Relaxed surfaces of Cu2Sc2O5 (Pna21)

Miller indices refer to the conventional cell with roughly a = 10.5 Å, b = 3.2 Å, c = 12.0 Å. A slab's termination, or an adsorbate's site, needn't be the most stable one. Unless it was free, the lattice is the bulk crystal's, which may come from another functional.

A (110) slab (24 Cu, 60 O and 24 Sc atoms), relaxed in r2SCAN with the first 44 atoms held:
108
Lattice="10.9233 0 0 0 12.0158 0 0 0 24.8291" pbc="T T F"
O 6.957 8.987 10.524
Cu 7.916 10.7 10.598
O 1.533 6.553 10.787
Sc 1.832 1.324 10.857
Sc 8.144 7.332 10.898
O 8.443 0.545 10.968
O 3.019 2.979 11.231
Cu 2.06 4.692 11.157
Sc 9.848 3.366 11.424
O 8.931 5.351 11.386
O 3.932 7.724 11.471
O 9.5 10.161 11.54
Sc 5.178 9.373 11.668
Cu 10.028 0.003 11.907
O 0.065 1.716 11.963
O 5.4 4.154 11.96
Cu 4.757 6.011 11.965
Cu 7.24 4.692 12.073
O 6.596 6.553 12.082
Sc 6.882 1.324 12.193
O 5.957 11.359 12.153
O 0.955 8.987 12.278
O 8.074 2.979 12.551
Sc 2.147 7.332 12.637
O 2.433 0.545 12.747
O 3.072 5.351 12.677
Cu 1.789 10.7 12.756
Cu 4.272 0.003 12.864
Cu 9.924 6.011 12.923
O 8.964 7.724 12.866
O 3.629 10.161 12.869
Sc 3.851 3.366 13.161
O 10.452 4.154 13.289
O 5.097 1.716 13.358
Sc 10.104 9.373 13.405
O 0.098 11.359 13.443
O 6.01 8.987 13.598
Cu 6.969 10.7 13.672
Sc 0.885 1.324 13.931
O 0.586 6.553 13.861
O 7.495 0.545 14.042
Sc 7.197 7.332 13.972
Cu 1.113 4.692 14.231
O 2.072 2.979 14.305
O 7.899 9.012 7.555
O 9.201 0.542 7.91
Cu 8.665 10.729 7.879
Sc 9.074 7.479 8.021
O 9.913 5.432 8.135
O 10.385 10.194 8.445
Sc 10.727 3.334 8.525
O 4.908 7.678 8.488
Sc 6.155 9.206 8.678
Cu 10.894 0.011 8.782
Cu 5.632 5.969 8.84
Cu 8.18 4.764 8.913
O 0.762 1.754 8.989
O 6.375 4.239 9.01
O 7.565 6.635 8.96
O 6.895 11.347 8.975
Sc 7.866 1.266 9.194
O 8.986 3.035 9.435
O 2.036 8.928 9.39
O 3.91 5.291 9.508
Sc 3.224 7.338 9.612
Cu 2.772 10.687 9.732
Cu 10.896 6.042 9.785
O 9.921 7.734 9.788
O 4.635 10.126 9.774
Cu 5.211 12.012 9.762
O 3.424 0.457 9.947
Sc 4.851 3.509 10.121
O 6.047 1.733 10.242
O 0.454 4.199 10.17
Sc 0.248 9.441 10.184
O 1.024 11.376 10.33
O 8.005 5.368 14.499
Sc 8.781 3.433 14.645
O 2.982 7.741 14.587
Sc 4.178 9.517 14.708
O 8.575 10.207 14.659
O 5.605 6.465 14.881
Cu 9.056 0.034 15.044
O 10.031 1.726 15.041
O 4.394 4.118 15.055
Cu 6.256 4.679 15.097
Cu 3.818 6.004 15.067
Sc 5.804 1.33 15.217
O 5.119 11.299 15.321
O 6.992 2.92 15.439
O 0.043 9.043 15.394
Sc 1.163 7.273 15.635
O 8.266 7.761 15.84
O 2.654 10.247 15.819
O 1.464 0.627 15.869
O 2.134 5.339 15.854
Cu 0.848 10.772 15.916
Cu 9.058 6.019 16.047
Cu 3.396 11.977 15.989
Sc 2.874 3.198 16.151
O 4.121 1.67 16.341
Sc 9.225 9.342 16.304
O 9.567 4.187 16.384
O 10.039 11.439 16.694
Sc 10.878 1.471 16.808
O 10.751 6.55 16.919
Cu 0.364 4.721 16.95
O 1.129 3.004 17.274

A (110) slab (24 Cu, 60 O and 24 Sc atoms), relaxed in r2SCAN with the first 54 atoms held:
108
Lattice="10.9233 0 0 0 12.0158 0 0 0 24.8291" pbc="T T F"
O 7.899 9.012 6.305
Cu 8.665 10.729 6.629
O 9.201 0.542 6.66
Sc 9.074 7.479 6.771
O 9.913 5.432 6.885
O 4.908 7.678 7.238
O 10.385 10.194 7.195
Sc 10.727 3.334 7.275
Sc 6.155 9.206 7.428
Cu 10.894 0.011 7.532
Cu 5.632 5.969 7.59
O 0.762 1.754 7.739
Cu 8.18 4.764 7.663
O 7.565 6.635 7.71
O 6.895 11.347 7.725
O 6.375 4.239 7.76
Sc 7.866 1.266 7.944
O 2.036 8.928 8.14
O 8.986 3.035 8.185
O 3.91 5.291 8.258
Sc 3.224 7.338 8.362
Cu 10.896 6.042 8.535
O 9.921 7.734 8.538
O 4.635 10.126 8.524
Cu 2.772 10.687 8.482
Cu 5.211 12.012 8.512
O 3.424 0.457 8.697
Sc 4.851 3.509 8.871
O 0.454 4.199 8.92
Sc 0.248 9.441 8.934
O 6.047 1.733 8.992
O 1.024 11.376 9.08
O 6.957 8.987 9.274
Cu 7.916 10.7 9.348
O 1.533 6.553 9.537
Sc 1.832 1.324 9.607
Sc 8.144 7.332 9.648
O 8.443 0.545 9.718
Cu 2.06 4.692 9.907
O 3.019 2.979 9.981
O 8.931 5.351 10.136
Sc 9.848 3.366 10.174
O 3.932 7.724 10.221
O 9.5 10.161 10.29
Sc 5.178 9.373 10.418
Cu 10.028 0.003 10.657
O 0.065 1.716 10.713
O 5.4 4.154 10.71
Cu 4.757 6.011 10.715
Cu 7.24 4.692 10.823
O 6.596 6.553 10.832
Sc 6.882 1.324 10.943
O 5.957 11.359 10.903
O 0.955 8.987 11.028
O 8.083 2.97 11.24
O 3.055 5.358 11.428
Sc 2.159 7.353 11.375
Cu 4.238 0.012 11.506
O 2.399 0.53 11.533
Cu 1.754 10.697 11.502
O 8.948 7.72 11.587
O 3.6 10.155 11.574
Cu 9.872 6.002 11.697
Sc 3.829 3.389 11.888
O 5.057 1.707 12.034
O 10.441 4.163 12.018
Sc 10.102 9.338 12.045
O 0.061 11.358 12.209
O 5.957 8.993 12.381
Cu 6.866 10.705 12.507
Sc 0.848 1.302 12.599
O 0.574 6.566 12.6
O 7.47 0.506 12.793
Sc 7.13 7.31 12.86
O 2.016 2.967 12.99
Cu 1.079 4.687 12.983
O 7.971 5.357 13.257
O 2.968 7.731 13.335
Sc 8.769 3.421 13.378
Sc 4.133 9.525 13.435
O 8.557 10.172 13.363
O 5.563 6.441 13.697
Cu 9.044 -0.001 13.756
O 9.992 1.709 13.752
O 4.355 4.094 13.797
Cu 3.774 5.981 13.83
Sc 5.753 1.323 13.918
Cu 6.221 4.647 13.851
O 6.966 2.898 14.133
O 0.033 9.031 14.106
O 5.094 11.295 14.05
Sc 1.137 7.273 14.371
O 1.441 0.627 14.587
O 2.099 5.313 14.591
O 8.225 7.743 14.633
O 2.623 10.243 14.554
Cu 0.822 10.766 14.635
Cu 3.363 11.971 14.718
Cu 9.036 6.002 14.81
Sc 2.811 3.155 14.853
Sc 9.223 9.347 15.004
O 4.092 1.66 15.06
O 9.544 4.165 15.117
O 10.017 11.419 15.417
Sc 10.848 1.452 15.514
Cu 0.34 4.706 15.693
O 10.731 6.532 15.658
O 1.093 2.986 16.004

A (110) slab with OH added as an adsorbate (24 Cu, 1 H, 61 O and 24 Sc atoms, net moment 1 μB), relaxed in r2SCAN with the first 54 atoms held:
110
Lattice="10.9233 0 0 0 12.0158 0 0 0 24.8291" pbc="T T F"
O 7.899 9.012 6.305
Cu 8.665 10.729 6.629
O 9.201 0.542 6.66
Sc 9.074 7.479 6.771
O 9.913 5.432 6.885
O 4.908 7.678 7.238
O 10.385 10.194 7.195
Sc 10.727 3.334 7.275
Sc 6.155 9.206 7.428
Cu 10.894 0.011 7.532
Cu 5.632 5.969 7.59
O 0.762 1.754 7.739
Cu 8.18 4.764 7.663
O 7.565 6.635 7.71
O 6.895 11.347 7.725
O 6.375 4.239 7.76
Sc 7.866 1.266 7.944
O 2.036 8.928 8.14
O 8.986 3.035 8.185
O 3.91 5.291 8.258
Sc 3.224 7.338 8.362
Cu 10.896 6.042 8.535
O 9.921 7.734 8.538
O 4.635 10.126 8.524
Cu 2.772 10.687 8.482
Cu 5.211 12.012 8.512
O 3.424 0.457 8.697
Sc 4.851 3.509 8.871
O 0.454 4.199 8.92
Sc 0.248 9.441 8.934
O 6.047 1.733 8.992
O 1.024 11.376 9.08
O 6.957 8.987 9.274
Cu 7.916 10.7 9.348
O 1.533 6.553 9.537
Sc 1.832 1.324 9.607
Sc 8.144 7.332 9.648
O 8.443 0.545 9.718
Cu 2.06 4.692 9.907
O 3.019 2.979 9.981
O 8.931 5.351 10.136
Sc 9.848 3.366 10.174
O 3.932 7.724 10.221
O 9.5 10.161 10.29
Sc 5.178 9.373 10.418
Cu 10.028 0.003 10.657
O 0.065 1.716 10.713
O 5.4 4.154 10.71
Cu 4.757 6.011 10.715
Cu 7.24 4.692 10.823
O 6.596 6.553 10.832
Sc 6.882 1.324 10.943
O 5.957 11.359 10.903
O 0.955 8.987 11.028
O 8.079 2.963 11.235
O 3.056 5.361 11.428
Sc 2.146 7.352 11.368
Cu 4.23 0.019 11.486
Cu 1.755 10.703 11.497
O 2.394 0.532 11.551
O 8.945 7.721 11.582
O 3.607 10.151 11.565
Cu 9.859 5.998 11.7
Sc 3.825 3.389 11.888
O 5.06 1.707 12.025
O 10.429 4.159 12.015
Sc 10.104 9.336 12.044
O 0.066 11.358 12.204
O 5.962 9.016 12.389
Cu 6.906 10.699 12.464
O 0.568 6.56 12.584
Sc 0.813 1.301 12.657
O 7.438 0.497 12.816
Sc 7.143 7.308 12.862
O 2.001 2.97 12.968
Cu 1.066 4.686 12.968
O 7.966 5.363 13.236
O 2.956 7.758 13.349
O 8.554 10.161 13.343
Sc 8.796 3.406 13.39
Sc 4.145 9.477 13.396
O 5.549 6.463 13.675
Cu 9.044 0.001 13.767
O 9.992 1.703 13.798
O 4.356 4.09 13.803
Cu 6.217 4.668 13.829
Cu 3.77 5.986 13.829
Sc 5.78 1.359 13.903
O 6.955 2.924 14.112
O 0.043 9.009 14.076
O 4.957 11.334 14.128
Sc 1.113 7.245 14.369
O 2.632 10.323 14.441
O 2.103 5.323 14.55
O 8.206 7.754 14.626
Cu 0.807 10.76 14.596
Cu 3.303 11.996 14.625
O 1.522 0.596 14.653
Sc 2.754 3.179 14.834
Cu 9.025 6.03 14.8
O 4.031 1.614 14.952
Sc 9.243 9.349 14.999
O 9.555 4.225 15.073
O 10.055 11.349 15.303
Sc 10.743 1.492 15.734
O 10.721 6.561 15.681
Cu 0.313 4.731 15.752
O 1.109 3.048 15.971
O 9.611 1.506 17.27
H 9.32 2.219 17.839

A (110) slab with OH added as an adsorbate (24 Cu, 1 H, 61 O and 24 Sc atoms, net moment 1 μB), relaxed in r2SCAN with the first 54 atoms held:
110
Lattice="10.9233 0 0 0 12.0158 0 0 0 24.8291" pbc="T T F"
O 7.899 9.012 6.305
Cu 8.665 10.729 6.629
O 9.201 0.542 6.66
Sc 9.074 7.479 6.771
O 9.913 5.432 6.885
O 4.908 7.678 7.238
O 10.385 10.194 7.195
Sc 10.727 3.334 7.275
Sc 6.155 9.206 7.428
Cu 10.894 0.011 7.532
Cu 5.632 5.969 7.59
O 0.762 1.754 7.739
Cu 8.18 4.764 7.663
O 7.565 6.635 7.71
O 6.895 11.347 7.725
O 6.375 4.239 7.76
Sc 7.866 1.266 7.944
O 2.036 8.928 8.14
O 8.986 3.035 8.185
O 3.91 5.291 8.258
Sc 3.224 7.338 8.362
Cu 10.896 6.042 8.535
O 9.921 7.734 8.538
O 4.635 10.126 8.524
Cu 2.772 10.687 8.482
Cu 5.211 12.012 8.512
O 3.424 0.457 8.697
Sc 4.851 3.509 8.871
O 0.454 4.199 8.92
Sc 0.248 9.441 8.934
O 6.047 1.733 8.992
O 1.024 11.376 9.08
O 6.957 8.987 9.274
Cu 7.916 10.7 9.348
O 1.533 6.553 9.537
Sc 1.832 1.324 9.607
Sc 8.144 7.332 9.648
O 8.443 0.545 9.718
Cu 2.06 4.692 9.907
O 3.019 2.979 9.981
O 8.931 5.351 10.136
Sc 9.848 3.366 10.174
O 3.932 7.724 10.221
O 9.5 10.161 10.29
Sc 5.178 9.373 10.418
Cu 10.028 0.003 10.657
O 0.065 1.716 10.713
O 5.4 4.154 10.71
Cu 4.757 6.011 10.715
Cu 7.24 4.692 10.823
O 6.596 6.553 10.832
Sc 6.882 1.324 10.943
O 5.957 11.359 10.903
O 0.955 8.987 11.028
O 8.071 2.976 11.254
Cu 4.238 0.019 11.44
O 3.054 5.373 11.421
Sc 2.142 7.373 11.365
O 2.419 0.52 11.505
Cu 1.759 10.687 11.477
O 8.942 7.728 11.561
O 3.613 10.151 11.553
Cu 9.861 6.019 11.688
Sc 3.818 3.405 11.891
O 5.036 1.713 11.998
O 10.388 4.193 12.056
Sc 10.081 9.348 12.129
O 0.086 11.335 12.185
O 5.952 9.017 12.408
Cu 6.914 10.701 12.461
Sc 0.885 1.295 12.594
O 0.546 6.621 12.597
O 7.393 0.526 12.808
Sc 7.16 7.344 12.846
O 1.994 3.017 12.957
Cu 1.048 4.731 12.968
Sc 8.738 3.321 13.419
O 2.948 7.802 13.354
Sc 4.122 9.531 13.404
O 8.531 10.199 13.366
O 10.025 1.666 13.516
O 8.034 5.332 13.522
Cu 9.036 0.013 13.672
O 5.592 6.465 13.677
O 4.367 4.131 13.791
Cu 3.794 6.028 13.789
Sc 5.707 1.357 13.881
Cu 6.217 4.687 13.876
O 6.882 2.932 14.071
O 4.908 11.383 14.143
O 0.06 9.05 14.221
Sc 1.133 7.276 14.378
O 2.589 10.398 14.414
O 2.14 5.386 14.464
O 8.324 7.788 14.469
Cu 3.255 0.056 14.612
O 1.479 0.681 14.607
Cu 0.766 10.838 14.623
Sc 2.692 3.305 14.838
Cu 9.168 6.161 14.766
O 3.97 1.697 14.925
Sc 9.194 9.448 15.223
O 10.027 11.554 15.277
O 9.349 3.168 15.43
Sc 10.639 1.637 15.468
Cu 10.555 4.526 15.635
O 10.743 6.357 15.666
O 1.001 3.152 15.921
O 8.867 9.359 17.096
H 8.537 8.877 17.85

A (110) slab with OH added as an adsorbate (24 Cu, 1 H, 61 O and 24 Sc atoms, net moment 1 μB), relaxed in r2SCAN with the first 54 atoms held:
110
Lattice="10.9233 0 0 0 12.0158 0 0 0 24.8291" pbc="T T F"
O 7.899 9.012 6.305
Cu 8.665 10.729 6.629
O 9.201 0.542 6.66
Sc 9.074 7.479 6.771
O 9.913 5.432 6.885
O 4.908 7.678 7.238
O 10.385 10.194 7.195
Sc 10.727 3.334 7.275
Sc 6.155 9.206 7.428
Cu 10.894 0.011 7.532
Cu 5.632 5.969 7.59
O 0.762 1.754 7.739
Cu 8.18 4.764 7.663
O 7.565 6.635 7.71
O 6.895 11.347 7.725
O 6.375 4.239 7.76
Sc 7.866 1.266 7.944
O 2.036 8.928 8.14
O 8.986 3.035 8.185
O 3.91 5.291 8.258
Sc 3.224 7.338 8.362
Cu 10.896 6.042 8.535
O 9.921 7.734 8.538
O 4.635 10.126 8.524
Cu 2.772 10.687 8.482
Cu 5.211 12.012 8.512
O 3.424 0.457 8.697
Sc 4.851 3.509 8.871
O 0.454 4.199 8.92
Sc 0.248 9.441 8.934
O 6.047 1.733 8.992
O 1.024 11.376 9.08
O 6.957 8.987 9.274
Cu 7.916 10.7 9.348
O 1.533 6.553 9.537
Sc 1.832 1.324 9.607
Sc 8.144 7.332 9.648
O 8.443 0.545 9.718
Cu 2.06 4.692 9.907
O 3.019 2.979 9.981
O 8.931 5.351 10.136
Sc 9.848 3.366 10.174
O 3.932 7.724 10.221
O 9.5 10.161 10.29
Sc 5.178 9.373 10.418
Cu 10.028 0.003 10.657
O 0.065 1.716 10.713
O 5.4 4.154 10.71
Cu 4.757 6.011 10.715
Cu 7.24 4.692 10.823
O 6.596 6.553 10.832
Sc 6.882 1.324 10.943
O 5.957 11.359 10.903
O 0.955 8.987 11.028
O 8.082 2.967 11.226
Cu 4.24 0.02 11.449
O 3.052 5.359 11.438
Sc 2.132 7.355 11.375
O 2.425 0.534 11.505
O 3.604 10.148 11.543
Cu 1.762 10.695 11.469
O 8.923 7.719 11.627
Cu 9.844 6.018 11.713
Sc 3.821 3.377 11.87
O 5.047 1.703 12.049
O 10.394 4.206 12.072
Sc 10.111 9.341 12.128
O 0.097 11.347 12.176
O 5.918 9 12.406
Cu 6.881 10.697 12.451
Sc 0.873 1.291 12.591
O 0.544 6.606 12.608
O 7.384 0.523 12.793
Sc 7.161 7.326 12.881
O 2.022 3.003 12.979
Cu 1.053 4.717 13.004
O 8.569 10.252 13.204
O 7.868 5.321 13.335
O 2.922 7.752 13.4
Sc 4.086 9.499 13.39
O 10.01 1.709 13.527
Sc 8.819 3.465 13.462
O 5.52 6.333 13.536
Cu 9.045 0.07 13.633
O 4.418 4.111 13.83
Cu 6.197 4.654 13.753
Cu 3.717 5.985 13.817
Sc 5.779 1.302 13.921
O 6.9 2.981 14.051
O 4.88 11.326 14.135
O 10.847 9.077 14.215
Sc 1.004 7.329 14.405
O 2.531 10.372 14.375
Cu 3.239 0.015 14.592
O 1.467 0.669 14.576
O 2.097 5.306 14.556
Cu 0.709 10.825 14.617
O 7.812 8.037 14.679
O 4.028 1.622 14.945
Sc 2.765 3.189 14.857
Sc 8.743 9.758 15.117
Cu 9.144 6.961 15.245
O 9.637 3.443 15.345
O 10.021 11.604 15.284
Sc 10.666 1.69 15.464
H 6.37 10.786 15.639
O 10.759 6.331 15.696
Cu 0.232 4.542 15.77
O 7.313 10.939 15.761
O 1.208 2.957 16.078

A (110) slab (24 Cu, 60 O and 24 Sc atoms), relaxed in HSE06+D4 with the first 54 atoms held:
108
Lattice="10.9233 0 0 0 12.0158 0 0 0 24.8291" pbc="T T F"
O 7.899 9.012 6.305
Cu 8.665 10.729 6.629
O 9.201 0.542 6.66
Sc 9.074 7.479 6.771
O 9.913 5.432 6.885
O 4.908 7.678 7.238
O 10.385 10.194 7.195
Sc 10.727 3.334 7.275
Sc 6.155 9.206 7.428
Cu 10.894 0.011 7.532
Cu 5.632 5.969 7.59
O 0.762 1.754 7.739
Cu 8.18 4.764 7.663
O 7.565 6.635 7.71
O 6.895 11.347 7.725
O 6.375 4.239 7.76
Sc 7.866 1.266 7.944
O 2.036 8.928 8.14
O 8.986 3.035 8.185
O 3.91 5.291 8.258
Sc 3.224 7.338 8.362
Cu 10.896 6.042 8.535
O 9.921 7.734 8.538
O 4.635 10.126 8.524
Cu 2.772 10.687 8.482
Cu 5.211 12.012 8.512
O 3.424 0.457 8.697
Sc 4.851 3.509 8.871
O 0.454 4.199 8.92
Sc 0.248 9.441 8.934
O 6.047 1.733 8.992
O 1.024 11.376 9.08
O 6.957 8.987 9.274
Cu 7.916 10.7 9.348
O 1.533 6.553 9.537
Sc 1.832 1.324 9.607
Sc 8.144 7.332 9.648
O 8.443 0.545 9.718
Cu 2.06 4.692 9.907
O 3.019 2.979 9.981
O 8.931 5.351 10.136
Sc 9.848 3.366 10.174
O 3.932 7.724 10.221
O 9.5 10.161 10.29
Sc 5.178 9.373 10.418
Cu 10.028 0.003 10.657
O 0.065 1.716 10.713
O 5.4 4.154 10.71
Cu 4.757 6.011 10.715
Cu 7.24 4.692 10.823
O 6.596 6.553 10.832
Sc 6.882 1.324 10.943
O 5.957 11.359 10.903
O 0.955 8.987 11.028
O 8.084 2.968 11.219
Sc 2.157 7.357 11.349
O 3.052 5.357 11.426
Cu 4.235 0.012 11.488
O 2.398 0.527 11.512
O 3.598 10.154 11.547
Cu 1.755 10.697 11.483
O 8.951 7.718 11.569
Cu 9.872 6.002 11.685
Sc 3.837 3.384 11.865
O 5.057 1.707 12.007
O 10.443 4.162 11.992
Sc 10.101 9.334 12.017
O 0.065 11.36 12.204
O 5.953 8.994 12.367
Cu 6.861 10.705 12.503
Sc 0.86 1.304 12.571
O 0.583 6.557 12.56
O 7.463 0.507 12.777
Sc 7.122 7.303 12.831
Cu 1.101 4.687 12.913
O 2.022 2.968 12.95
O 7.973 5.355 13.216
Sc 8.781 3.424 13.347
O 2.962 7.731 13.304
O 8.567 10.174 13.319
Sc 4.124 9.521 13.398
Cu 9.057 0.001 13.697
O 10.002 1.708 13.713
O 5.566 6.436 13.663
O 4.353 4.095 13.758
Cu 6.219 4.646 13.819
Cu 3.776 5.982 13.79
Sc 5.757 1.337 13.88
O 5.072 11.314 13.98
O 6.97 2.902 14.088
O 0.028 9.021 14.064
Sc 1.135 7.27 14.32
O 1.442 0.621 14.538
O 2.093 5.311 14.549
O 2.624 10.247 14.494
O 8.225 7.747 14.598
Cu 0.824 10.759 14.569
Cu 3.355 11.98 14.661
Sc 2.817 3.166 14.801
Cu 9.043 6.005 14.769
Sc 9.224 9.345 14.947
O 4.087 1.668 15.002
O 9.564 4.171 15.052
O 10.024 11.417 15.368
Sc 10.864 1.446 15.459
O 10.742 6.536 15.606
Cu 0.346 4.707 15.663
O 1.102 2.978 15.949

A (110) slab with OH added as an adsorbate (24 Cu, 1 H, 61 O and 24 Sc atoms, net moment 1 μB), relaxed in HSE06+D4 with the first 54 atoms held:
110
Lattice="10.9233 0 0 0 12.0158 0 0 0 24.8291" pbc="T T F"
O 7.899 9.012 6.305
Cu 8.665 10.729 6.629
O 9.201 0.542 6.66
Sc 9.074 7.479 6.771
O 9.913 5.432 6.885
O 4.908 7.678 7.238
O 10.385 10.194 7.195
Sc 10.727 3.334 7.275
Sc 6.155 9.206 7.428
Cu 10.894 0.011 7.532
Cu 5.632 5.969 7.59
O 0.762 1.754 7.739
Cu 8.18 4.764 7.663
O 7.565 6.635 7.71
O 6.895 11.347 7.725
O 6.375 4.239 7.76
Sc 7.866 1.266 7.944
O 2.036 8.928 8.14
O 8.986 3.035 8.185
O 3.91 5.291 8.258
Sc 3.224 7.338 8.362
Cu 10.896 6.042 8.535
O 9.921 7.734 8.538
O 4.635 10.126 8.524
Cu 2.772 10.687 8.482
Cu 5.211 12.012 8.512
O 3.424 0.457 8.697
Sc 4.851 3.509 8.871
O 0.454 4.199 8.92
Sc 0.248 9.441 8.934
O 6.047 1.733 8.992
O 1.024 11.376 9.08
O 6.957 8.987 9.274
Cu 7.916 10.7 9.348
O 1.533 6.553 9.537
Sc 1.832 1.324 9.607
Sc 8.144 7.332 9.648
O 8.443 0.545 9.718
Cu 2.06 4.692 9.907
O 3.019 2.979 9.981
O 8.931 5.351 10.136
Sc 9.848 3.366 10.174
O 3.932 7.724 10.221
O 9.5 10.161 10.29
Sc 5.178 9.373 10.418
Cu 10.028 0.003 10.657
O 0.065 1.716 10.713
O 5.4 4.154 10.71
Cu 4.757 6.011 10.715
Cu 7.24 4.692 10.823
O 6.596 6.553 10.832
Sc 6.882 1.324 10.943
O 5.957 11.359 10.903
O 0.955 8.987 11.028
O 8.079 2.96 11.215
Sc 2.143 7.354 11.343
O 3.054 5.36 11.425
Cu 4.225 0.022 11.46
O 2.392 0.528 11.529
O 3.607 10.153 11.539
Cu 1.754 10.704 11.478
O 8.947 7.72 11.563
Cu 9.857 5.998 11.689
Sc 3.831 3.385 11.865
O 5.06 1.706 11.999
O 10.429 4.157 11.99
Sc 10.104 9.332 12.017
O 0.071 11.36 12.197
O 5.954 9.018 12.375
Cu 6.917 10.693 12.441
O 0.577 6.553 12.543
Sc 0.821 1.304 12.626
O 7.429 0.497 12.802
Sc 7.136 7.299 12.834
O 2.006 2.97 12.927
Cu 1.082 4.684 12.903
O 7.964 5.361 13.196
O 2.952 7.761 13.319
O 8.563 10.161 13.298
Sc 8.806 3.408 13.361
Sc 4.136 9.472 13.357
O 5.549 6.455 13.638
Cu 9.05 0 13.724
O 10 1.699 13.759
O 4.354 4.085 13.765
Cu 6.215 4.665 13.799
Cu 3.771 5.985 13.79
Sc 5.781 1.374 13.865
O 0.043 9 14.031
O 6.958 2.923 14.072
O 4.926 11.353 14.074
Sc 1.112 7.244 14.317
O 2.637 10.334 14.387
O 2.095 5.323 14.508
Cu 0.805 10.76 14.54
O 1.523 0.592 14.599
O 8.207 7.756 14.586
Cu 3.288 12 14.563
Sc 2.757 3.189 14.779
Cu 9.032 6.032 14.757
O 4.015 1.604 14.888
Sc 9.248 9.347 14.943
O 9.579 4.23 15.003
O 10.048 11.327 15.264
O 10.733 6.565 15.626
Sc 10.763 1.488 15.677
Cu 0.318 4.732 15.719
O 1.122 3.043 15.911
O 9.645 1.511 17.216
H 9.341 2.208 17.79

A (001) slab (16 Cu, 40 O and 16 Sc atoms), relaxed in r2SCAN with the first 28 atoms held:
72
Lattice="6.4332 0 0 0 10.439 0 0 0 26.9158" pbc="T T F"
Sc 0.909 0.414 11.472
Sc 4.126 0.414 11.472
Sc 0.699 5.634 11.472
Sc 3.916 5.634 11.472
O 2.304 4.507 12.26
O 5.52 4.507 12.26
O 2.521 9.726 12.26
O 5.738 9.726 12.26
Cu 2.737 2.716 12.799
Cu 5.954 2.716 12.799
Cu 2.087 7.935 12.799
Cu 5.304 7.935 12.799
O 0.675 1.302 13.458
O 3.892 1.302 13.458
O 0.933 6.521 13.458
O 4.15 6.521 13.458
Cu 2.109 5.12 14.118
Cu 5.326 5.12 14.118
Cu 2.716 10.339 14.118
Cu 5.932 10.339 14.118
O 2.539 3.328 14.66
O 5.756 3.328 14.66
O 2.286 8.548 14.66
O 5.502 8.548 14.66
Sc 0.909 2.197 15.439
Sc 4.126 2.197 15.439
Sc 0.699 7.417 15.439
Sc 3.915 7.417 15.439
O 5.621 4.32 7.633
O 5.637 9.54 7.633
Cu 0.45 0.29 8.283
Cu 4.395 0.29 8.288
Cu 0.429 5.51 8.288
Cu 4.375 5.51 8.283
O 0.897 2.016 8.578
O 3.955 2.015 8.59
O 0.87 7.234 8.59
O 3.928 7.236 8.578
Sc 5.64 3.005 9.249
Sc 5.618 8.225 9.249
Sc 2.421 2.954 9.495
Sc 2.404 8.174 9.495
O 0.835 4.408 9.805
O 3.947 4.413 9.796
O 0.878 9.633 9.796
O 3.99 9.627 9.805
O 2.503 1.77 11.109
O 5.726 1.78 11.054
O 2.322 6.989 11.109
O 5.532 6.999 11.054
O 5.72 0.843 15.808
O 5.538 6.063 15.808
O 2.511 0.833 15.862
O 2.314 6.052 15.862
O 0.778 3.42 17.108
O 4.1 3.413 17.12
O 0.725 8.632 17.12
O 4.046 8.64 17.108
Sc 5.624 4.873 17.419
Sc 5.634 10.093 17.419
Sc 2.404 4.822 17.667
Sc 2.421 10.041 17.667
O 0.736 0.594 18.323
O 4.111 0.587 18.341
O 0.714 5.806 18.341
O 4.089 5.814 18.323
Cu 1.178 2.318 18.626
Cu 3.667 2.315 18.63
Cu 1.158 7.535 18.63
Cu 3.646 7.538 18.626
O 2.422 3.506 19.281
O 2.403 8.725 19.281
